Relaxed structures: PbZr0.5Sn0.5O3/Ba0.5Pb0.5SnO3 on Ba0.5Pb0.5SnO3(001)

Each layer is strained to the substrate's lattice, and an alloy is one ordered cell. In a superlattice, the layers' middles were held while the interfaces relaxed.

Bulk PbZr0.5Sn0.5O3, strained in its (001) plane, started from a⁻a⁻c⁺ tilts (PbZr0.5Sn0.5O3), relaxed in r2SCAN:
{"group": "P2_1/c", "cell": {"a": 5.801, "b": 5.801, "c": 10.036, "beta": 125.28}, "sites": [["O", "4e", 0.1885, 0.0056, 0.7518], ["O", "4e", 0.2602, 0.7216, 0.5352], ["O", "4e", 0.3138, 0.2242, 0.5339], ["Pb", "4e", 0.2581, 0.0111, 0.2508], ["Sn", "2b", 0.5, 0, 0], ["Zr", "2c", 0, 0, 0.5]]}

Bulk PbZr0.5Sn0.5O3, strained in its (001) plane, started from a⁻a⁻c⁻ tilts (PbZr0.5Sn0.5O3), relaxed in r2SCAN:
{"group": "P-1", "cell": {"a": 5.797, "b": 5.801, "c": 5.801, "alpha": 90.0, "beta": 119.8, "gamma": 119.91}, "sites": [["O", "2i", 0.002, 0.2122, 0.2939], ["O", "2i", 0.0635, 0.3175, 0.8144], ["O", "2i", 0.496, 0.7878, 0.7088], ["Pb", "2i", 0.4854, 0.2347, 0.7339], ["Sn", "1g", 0, 0.5, 0.5], ["Zr", "1a", 0, 0, 0]]}

A superlattice of the two layers (5 Ba, 72 O, 19 Pb, 18 Sn and 6 Zr atoms), relaxed in r2SCAN:
120
Lattice="5.801 0 0 0 5.801 0 -0.0145 0 49.2691" pbc="T T T"
Sn 5.784 0.019 -0.001
Sn 2.905 2.9 0.009
O 4.168 1.288 0.069
O 4.553 4.164 0.246
O 0.14 0.187 2.059
Pb 0.072 2.776 2.087
O 2.638 2.849 2.058
Ba 2.905 5.783 2.068
O 4.261 4.432 3.982
O 4.43 1.538 4.077
Sn 2.886 2.901 4.121
Sn 5.797 5.799 4.119
O 1.346 4.254 4.173
O 1.534 1.358 4.263
Ba 2.884 0.014 6.181
O 3.127 2.997 6.177
Pb 5.685 3.032 6.176
O 5.676 5.588 6.178
O 1.346 1.554 8.071
Sn 0 0 8.233
O 4.25 1.35 8.234
Sn 2.901 2.901 8.233
O 1.551 4.451 8.233
O 4.455 4.247 8.396
O 0.112 0.229 10.292
Pb 0.134 2.766 10.292
O 2.671 2.789 10.292
Ba 2.933 5.769 10.292
O 4.455 4.247 12.187
Sn 0 0 12.35
O 4.25 1.35 12.349
Sn 2.901 2.901 12.35
O 1.551 4.451 12.351
O 1.346 1.554 12.513
Ba 2.868 0.032 14.408
O 3.13 3.012 14.408
Pb 5.667 3.035 14.408
O 5.689 5.572 14.408
O 1.393 1.501 16.288
O 1.504 4.408 16.428
O 4.291 1.395 16.504
Sn 2.886 2.902 16.467
Sn 0 5.798 16.465
O 4.407 4.289 16.629
O 0.153 0.194 18.526
Pb 0.074 2.762 18.501
O 2.631 2.835 18.529
Ba 2.922 5.763 18.514
O 4.541 4.172 20.329
O 4.195 1.312 20.507
Sn 5.786 0.012 20.58
Sn 2.91 2.894 20.581
O 1.259 1.654 20.744
O 1.639 4.548 20.723
Pb 5.725 3.03 22.551
O 3.218 3.126 22.612
O 5.561 5.633 22.602
Pb 2.849 5.688 22.632
O 1.296 1.633 24.428
O 1.677 4.557 24.49
Zr -0.006 0.051 24.679
Sn 2.881 2.887 24.668
O 4.176 1.312 24.83
O 4.517 4.167 24.921
O 2.584 3.034 26.713
Pb 5.727 2.971 26.728
Pb 2.843 5.595 26.703
O 0.352 5.721 26.742
O 4.224 1.304 28.532
O 4.528 4.198 28.511
Sn 5.79 0.008 28.782
Zr 2.904 2.852 28.789
O 1.281 1.593 29.034
O 1.608 4.527 29.039
Pb 0.024 2.971 30.821
O 3.258 2.962 30.849
O 5.453 5.731 30.818
Pb 2.843 5.755 30.829
O 1.3 1.615 32.595
O 1.619 4.5 32.605
Zr -0.006 0 32.883
Sn 2.895 2.901 32.883
O 4.171 1.301 33.161
O 4.49 4.186 33.171
O 0.361 0.033 34.946
Pb 5.752 2.836 34.938
O 2.526 2.933 34.916
Pb 2.936 5.737 34.925
O 4.199 1.285 36.691
O 4.517 4.201 36.702
Sn -0.008 0 36.979
Zr 2.893 2.901 36.979
O 1.269 1.6 37.257
O 1.587 4.516 37.267
Pb 2.849 0.064 39.034
O 3.259 2.868 39.042
Pb 0.033 2.965 39.021
O 5.425 5.768 39.013
O 1.297 1.619 40.804
O 1.638 4.52 40.824
Zr 5.772 0.03 41.075
Sn 2.893 2.893 41.071
O 4.167 1.3 41.333
O 4.506 4.167 41.351
O 2.574 3.019 43.115
Pb 5.703 2.957 43.148
Pb 2.841 5.615 43.144
O 0.339 5.74 43.142
O 4.522 4.194 44.937
O 4.201 1.291 45.015
Sn -0.009 0.01 45.18
Zr 2.849 2.848 45.178
O 1.267 1.591 45.419
O 1.615 4.546 45.381
O 5.482 5.593 47.239
Pb 2.868 5.698 47.229
O 3.172 3.089 47.259
Pb 5.698 3.055 47.296
O 1.226 1.666 49.125
O 1.625 4.563 49.133
